Relaxed structures from a DFT study of Ta(C2H5)F4 adsorbed on Al-terminated Al3Ta(110)

They can include metastable forms and reference structures, such as a clean host or a free molecule. Learned potentials proposed many of the starting structures, and made any amorphous part.

A slab (Al66C2F4H5Ta19), relaxed in rev-vdW-DF2 with the first 48 atoms held:
96
Lattice="10.8783 0 0 -2.7196 12.8247 0 0 0 25" pbc="T T F"
Al 1.36 2.138 6
Al 4.079 2.138 6
Al 6.799 2.138 6
Al 9.518 2.138 6
Al -1.36 6.412 6
Al 1.36 6.412 6
Al 4.079 6.412 6
Al 6.799 6.412 6
Al -1.36 10.687 6
Al 1.36 10.687 6
Al 4.079 10.687 6
Al 6.799 10.687 6
Al 0 0 7.36
Ta 2.72 0 7.36
Al 5.439 0 7.36
Ta 8.159 0 7.36
Ta 0 4.275 7.36
Al 2.72 4.275 7.36
Ta 5.439 4.275 7.36
Al 8.159 4.275 7.36
Al 0 8.55 7.36
Ta 2.72 8.55 7.36
Al 5.439 8.55 7.36
Ta 8.159 8.55 7.36
Al 1.36 2.138 8.72
Al 4.079 2.138 8.72
Al 6.799 2.138 8.72
Al 9.518 2.138 8.72
Al -1.36 6.412 8.72
Al 1.36 6.412 8.72
Al 4.079 6.412 8.72
Al 6.799 6.412 8.72
Al -1.36 10.687 8.72
Al 1.36 10.687 8.72
Al 4.079 10.687 8.72
Al 6.799 10.687 8.72
Ta 0 0 10.079
Al 2.72 0 10.079
Ta 5.439 0 10.079
Al 8.159 0 10.079
Al 0 4.275 10.079
Ta 2.72 4.275 10.079
Al 5.439 4.275 10.079
Ta 8.159 4.275 10.079
Ta 0 8.55 10.079
Al 2.72 8.55 10.079
Ta 5.439 8.55 10.079
Al 8.159 8.55 10.079
Al 1.358 2.139 11.417
Al 4.077 2.137 11.419
Al 6.798 2.134 11.413
Al 9.519 2.14 11.412
Al 1.362 6.412 11.415
Al 4.084 6.415 11.411
Al 6.799 6.404 11.399
Al 9.519 6.405 11.398
Al -1.359 10.694 11.399
Al 1.362 10.687 11.414
Al 4.084 10.684 11.411
Al 6.8 10.696 11.398
Ta 0 4.292 12.794
Ta 5.441 4.275 12.78
Ta 8.153 8.55 12.763
Ta -0.001 12.811 12.799
Ta 5.443 12.821 12.776
Al -0.022 8.549 12.942
Ta 2.754 8.55 12.874
Al 0.002 0.021 12.992
Al 2.713 4.294 13.02
Al 8.161 4.256 12.992
Al 5.471 8.55 12.997
Al 2.713 12.804 13.021
Al 6.825 6.391 14.021
Al 9.469 6.409 14.02
Al -1.411 10.691 14.019
Al 6.823 10.71 14.02
Al 1.363 2.14 14.061
Al 4.08 2.139 14.062
Al 6.797 2.131 14.052
Al 9.52 2.138 14.05
Al 4.132 6.349 14.079
Al 1.254 6.434 14.115
Al 1.256 10.662 14.115
Al 4.133 10.751 14.082
Ta 2.775 8.548 15.695
F 3.732 6.582 15.82
F 3.734 10.512 15.822
F 1.299 7.203 15.973
F 1.3 9.894 15.972
H 6.026 7.64 16.657
H 6.039 9.419 16.65
C 5.686 8.534 17.205
C 4.172 8.545 17.366
H 3.837 7.653 17.931
H 3.848 9.441 17.929
H 6.207 8.532 18.177

A slab (Al66C2F4H5Ta19), relaxed in rev-vdW-DF2 with the first 48 atoms held:
96
Lattice="10.8783 0 0 -2.7196 12.8247 0 0 0 25" pbc="T T F"
Al 1.36 2.138 6
Al 4.079 2.138 6
Al 6.799 2.138 6
Al 9.518 2.138 6
Al -1.36 6.412 6
Al 1.36 6.412 6
Al 4.079 6.412 6
Al 6.799 6.412 6
Al -1.36 10.687 6
Al 1.36 10.687 6
Al 4.079 10.687 6
Al 6.799 10.687 6
Al 0 0 7.36
Ta 2.72 0 7.36
Al 5.439 0 7.36
Ta 8.159 0 7.36
Ta 0 4.275 7.36
Al 2.72 4.275 7.36
Ta 5.439 4.275 7.36
Al 8.159 4.275 7.36
Al 0 8.55 7.36
Ta 2.72 8.55 7.36
Al 5.439 8.55 7.36
Ta 8.159 8.55 7.36
Al 1.36 2.138 8.72
Al 4.079 2.138 8.72
Al 6.799 2.138 8.72
Al 9.518 2.138 8.72
Al -1.36 6.412 8.72
Al 1.36 6.412 8.72
Al 4.079 6.412 8.72
Al 6.799 6.412 8.72
Al -1.36 10.687 8.72
Al 1.36 10.687 8.72
Al 4.079 10.687 8.72
Al 6.799 10.687 8.72
Ta 0 0 10.079
Al 2.72 0 10.079
Ta 5.439 0 10.079
Al 8.159 0 10.079
Al 0 4.275 10.079
Ta 2.72 4.275 10.079
Al 5.439 4.275 10.079
Ta 8.159 4.275 10.079
Ta 0 8.55 10.079
Al 2.72 8.55 10.079
Ta 5.439 8.55 10.079
Al 8.159 8.55 10.079
Al 1.358 2.136 11.424
Al 4.077 2.13 11.399
Al 6.797 2.129 11.399
Al 9.513 2.139 11.408
Al 1.358 6.415 11.425
Al 4.078 6.42 11.398
Al 6.798 6.42 11.401
Al 9.513 6.411 11.407
Al -1.357 10.69 11.419
Al 1.361 10.686 11.419
Al 4.077 10.682 11.412
Al 6.798 10.691 11.411
Ta 2.72 0.016 12.803
Ta 8.152 0 12.77
Ta 5.451 4.274 12.766
Ta 2.719 8.529 12.797
Ta 8.154 8.554 12.776
Ta -0.041 4.275 12.861
Al 2.743 4.276 12.924
Al 0.012 0.018 13.01
Al 8.124 4.274 13.027
Al 0.012 8.535 13.011
Al 5.435 8.569 12.991
Al 2.716 12.802 12.992
Al 4.128 2.133 14.02
Al 6.769 2.11 14.023
Al 4.126 6.415 14.021
Al 6.768 6.438 14.024
Al 6.798 10.694 14.049
Al 9.451 2.029 14.086
Al 1.463 2.183 14.146
Al 1.465 6.37 14.147
Al 9.454 6.52 14.084
Al -1.36 10.686 14.063
Al 1.356 10.684 14.064
Al 4.075 10.684 14.05
Ta -0.213 4.275 15.57
F 9.959 2.221 15.814
F -0.917 6.331 15.813
F 1.362 2.95 15.905
F 1.362 5.599 15.905
H 8.105 3.388 16.491
H 8.109 5.169 16.495
C 8.733 4.277 16.648
C 9.316 4.271 18.071
H 9.933 3.377 18.267
H -0.948 5.166 18.275
H 8.519 4.266 18.835

A slab (Al66C2F4H5Ta19), relaxed in rev-vdW-DF2 with the first 48 atoms held:
96
Lattice="10.8783 0 0 -2.7196 12.8247 0 0 0 25" pbc="T T F"
Al 1.36 2.138 6
Al 4.079 2.138 6
Al 6.799 2.138 6
Al 9.518 2.138 6
Al -1.36 6.412 6
Al 1.36 6.412 6
Al 4.079 6.412 6
Al 6.799 6.412 6
Al -1.36 10.687 6
Al 1.36 10.687 6
Al 4.079 10.687 6
Al 6.799 10.687 6
Al 0 0 7.36
Ta 2.72 0 7.36
Al 5.439 0 7.36
Ta 8.159 0 7.36
Ta 0 4.275 7.36
Al 2.72 4.275 7.36
Ta 5.439 4.275 7.36
Al 8.159 4.275 7.36
Al 0 8.55 7.36
Ta 2.72 8.55 7.36
Al 5.439 8.55 7.36
Ta 8.159 8.55 7.36
Al 1.36 2.138 8.72
Al 4.079 2.138 8.72
Al 6.799 2.138 8.72
Al 9.518 2.138 8.72
Al -1.36 6.412 8.72
Al 1.36 6.412 8.72
Al 4.079 6.412 8.72
Al 6.799 6.412 8.72
Al -1.36 10.687 8.72
Al 1.36 10.687 8.72
Al 4.079 10.687 8.72
Al 6.799 10.687 8.72
Ta 0 0 10.079
Al 2.72 0 10.079
Ta 5.439 0 10.079
Al 8.159 0 10.079
Al 0 4.275 10.079
Ta 2.72 4.275 10.079
Al 5.439 4.275 10.079
Ta 8.159 4.275 10.079
Ta 0 8.55 10.079
Al 2.72 8.55 10.079
Ta 5.439 8.55 10.079
Al 8.159 8.55 10.079
Al 1.359 2.138 11.422
Al 4.078 2.136 11.421
Al 6.8 2.145 11.388
Al 9.519 2.145 11.393
Al -1.358 6.419 11.418
Al 1.361 6.411 11.422
Al 4.079 6.405 11.417
Al 6.799 6.412 11.415
Al -1.359 10.689 11.426
Al 1.359 10.69 11.417
Al 4.08 10.678 11.394
Al 6.8 10.679 11.392
Ta 2.72 0.003 12.811
Ta 8.162 -0.001 12.763
Ta 0 4.26 12.799
Ta 5.44 4.253 12.784
Ta 2.721 8.56 12.795
Ta 8.158 8.568 12.789
Al 8.143 12.821 12.931
Al 8.158 4.301 12.991
Al 5.439 8.527 12.989
Al 2.745 12.817 12.958
Al 2.72 4.242 13.059
Al 0.001 8.597 13.062
Al 6.828 2.149 13.997
Al 9.477 2.148 14.012
Al 4.118 10.675 14.012
Al 6.769 10.673 14.012
Al 1.298 2.13 14.125
Al 4.117 2.124 14.144
Al -1.357 6.42 14.059
Al 1.357 6.415 14.062
Al 4.077 6.408 14.058
Al 6.798 6.412 14.053
Al -1.414 10.697 14.132
Al 1.433 10.707 14.115
Ta 2.801 0.1 15.673
F 1.29 1.5 15.911
F -1.311 11.237 15.855
F 1.417 11.379 15.903
H 4.5 2.764 16.039
H 6.155 0.805 16.402
C 4.175 1.766 16.425
C 5.397 1.145 17.129
H 3.421 2.076 17.172
F -0.2 12.712 17.573
H 5.107 0.273 17.73
H 5.877 1.873 17.802

A slab (Al66C2F4H5Ta19), relaxed in rev-vdW-DF2 with the first 48 atoms held:
96
Lattice="10.8783 0 0 -2.7196 12.8247 0 0 0 25" pbc="T T F"
Al 1.36 2.138 6
Al 4.079 2.138 6
Al 6.799 2.138 6
Al 9.518 2.138 6
Al -1.36 6.412 6
Al 1.36 6.412 6
Al 4.079 6.412 6
Al 6.799 6.412 6
Al -1.36 10.687 6
Al 1.36 10.687 6
Al 4.079 10.687 6
Al 6.799 10.687 6
Al 0 0 7.36
Ta 2.72 0 7.36
Al 5.439 0 7.36
Ta 8.159 0 7.36
Ta 0 4.275 7.36
Al 2.72 4.275 7.36
Ta 5.439 4.275 7.36
Al 8.159 4.275 7.36
Al 0 8.55 7.36
Ta 2.72 8.55 7.36
Al 5.439 8.55 7.36
Ta 8.159 8.55 7.36
Al 1.36 2.138 8.72
Al 4.079 2.138 8.72
Al 6.799 2.138 8.72
Al 9.518 2.138 8.72
Al -1.36 6.412 8.72
Al 1.36 6.412 8.72
Al 4.079 6.412 8.72
Al 6.799 6.412 8.72
Al -1.36 10.687 8.72
Al 1.36 10.687 8.72
Al 4.079 10.687 8.72
Al 6.799 10.687 8.72
Ta 0 0 10.079
Al 2.72 0 10.079
Ta 5.439 0 10.079
Al 8.159 0 10.079
Al 0 4.275 10.079
Ta 2.72 4.275 10.079
Al 5.439 4.275 10.079
Ta 8.159 4.275 10.079
Ta 0 8.55 10.079
Al 2.72 8.55 10.079
Ta 5.439 8.55 10.079
Al 8.159 8.55 10.079
Al 1.362 2.142 11.404
Al 4.082 2.145 11.407
Al 6.795 2.136 11.423
Al 9.52 2.139 11.388
Al -1.358 6.413 11.416
Al 1.357 6.408 11.41
Al 4.078 6.414 11.412
Al 6.799 6.415 11.419
Al -1.359 10.679 11.4
Al 1.361 10.681 11.4
Al 4.077 10.691 11.413
Al 6.797 10.688 11.422
Ta 2.733 0.001 12.769
Ta -0.002 4.263 12.788
Ta 5.432 4.276 12.78
Ta 2.712 8.55 12.768
Ta 8.16 8.562 12.795
Ta 8.144 0.007 12.89
Al 2.714 4.287 12.998
Al 8.161 4.277 12.991
Al -0.002 8.528 12.989
Al 5.447 8.568 13.007
Al -2.685 12.797 12.954
Al 2.701 12.82 13.016
Al 1.39 2.138 14.034
Al 9.595 2.121 14.018
Al 4.051 2.156 14.037
Al 1.358 6.414 14.048
Al 4.077 6.419 14.05
Al -1.316 10.672 14.023
Al 1.328 10.664 14.026
Al 6.744 2.236 14.115
Al 6.795 6.412 14.064
Al 9.514 6.414 14.059
Al 4.001 10.576 14.102
Al 6.882 10.702 14.133
Ta 5.248 12.77 15.687
F 7.337 2.094 15.802
F 4.397 10.759 15.85
F 6.731 11.305 15.902
H 0.646 0.341 16.248
F 6.269 0.086 16.534
H 9.642 2.129 16.479
C 9.529 1.066 16.778
C 0.016 0.49 17.142
H 8.09 12.338 17.639
H 8.896 1.16 17.695
H 0.565 1.163 17.821

A slab (Al66C2F4H5Ta19), relaxed in rev-vdW-DF2 with the first 48 atoms held:
96
Lattice="10.8783 0 0 -2.7196 12.8247 0 0 0 25" pbc="T T F"
Al 1.36 2.138 6
Al 4.079 2.138 6
Al 6.799 2.138 6
Al 9.518 2.138 6
Al -1.36 6.412 6
Al 1.36 6.412 6
Al 4.079 6.412 6
Al 6.799 6.412 6
Al -1.36 10.687 6
Al 1.36 10.687 6
Al 4.079 10.687 6
Al 6.799 10.687 6
Al 0 0 7.36
Ta 2.72 0 7.36
Al 5.439 0 7.36
Ta 8.159 0 7.36
Ta 0 4.275 7.36
Al 2.72 4.275 7.36
Ta 5.439 4.275 7.36
Al 8.159 4.275 7.36
Al 0 8.55 7.36
Ta 2.72 8.55 7.36
Al 5.439 8.55 7.36
Ta 8.159 8.55 7.36
Al 1.36 2.138 8.72
Al 4.079 2.138 8.72
Al 6.799 2.138 8.72
Al 9.518 2.138 8.72
Al -1.36 6.412 8.72
Al 1.36 6.412 8.72
Al 4.079 6.412 8.72
Al 6.799 6.412 8.72
Al -1.36 10.687 8.72
Al 1.36 10.687 8.72
Al 4.079 10.687 8.72
Al 6.799 10.687 8.72
Ta 0 0 10.079
Al 2.72 0 10.079
Ta 5.439 0 10.079
Al 8.159 0 10.079
Al 0 4.275 10.079
Ta 2.72 4.275 10.079
Al 5.439 4.275 10.079
Ta 8.159 4.275 10.079
Ta 0 8.55 10.079
Al 2.72 8.55 10.079
Ta 5.439 8.55 10.079
Al 8.159 8.55 10.079
Al 1.355 2.143 11.416
Al 4.085 2.142 11.415
Al 6.802 2.143 11.434
Al 9.515 2.146 11.437
Al -1.35 6.416 11.405
Al 1.362 6.409 11.409
Al 4.077 6.41 11.413
Al 6.792 6.417 11.41
Al -1.359 10.682 11.4
Al 1.358 10.682 11.397
Al 4.078 10.688 11.404
Al 6.802 10.687 11.414
Ta 0.005 4.272 12.771
Ta 5.44 4.269 12.777
Ta 8.165 8.538 12.785
Ta 2.716 8.55 12.771
Ta 0 12.823 12.782
Al 8.162 4.34 12.88
Ta 5.434 12.816 12.921
Al 2.721 4.28 12.999
Al 0.004 8.522 12.987
Al 5.439 8.548 13.009
Al -2.699 12.815 13.004
Al 2.691 12.806 13.001
Al 1.364 6.409 14.045
Al -1.317 10.66 14.021
Al 1.318 10.658 14.018
Al 1.381 2.155 14.058
Al 4.059 2.157 14.052
Al 6.768 2.215 14.119
Al 9.571 2.225 14.125
Al -1.346 6.405 14.058
Al 4.081 6.41 14.051
Al 6.788 6.407 14.062
Al 3.991 10.596 14.079
Al 6.895 10.588 14.111
F 8.176 2.715 15.33
Ta 5.434 12.627 15.646
F 4.196 10.974 15.896
F 6.689 10.976 15.933
H 5.515 0.296 16.401
F 9.594 0.795 16.39
C 6.485 0.705 16.73
H 6.402 1.805 16.718
C 6.796 0.253 18.177
H 4.17 11.983 18.262
H 7.723 0.706 18.558
H 5.984 0.55 18.861
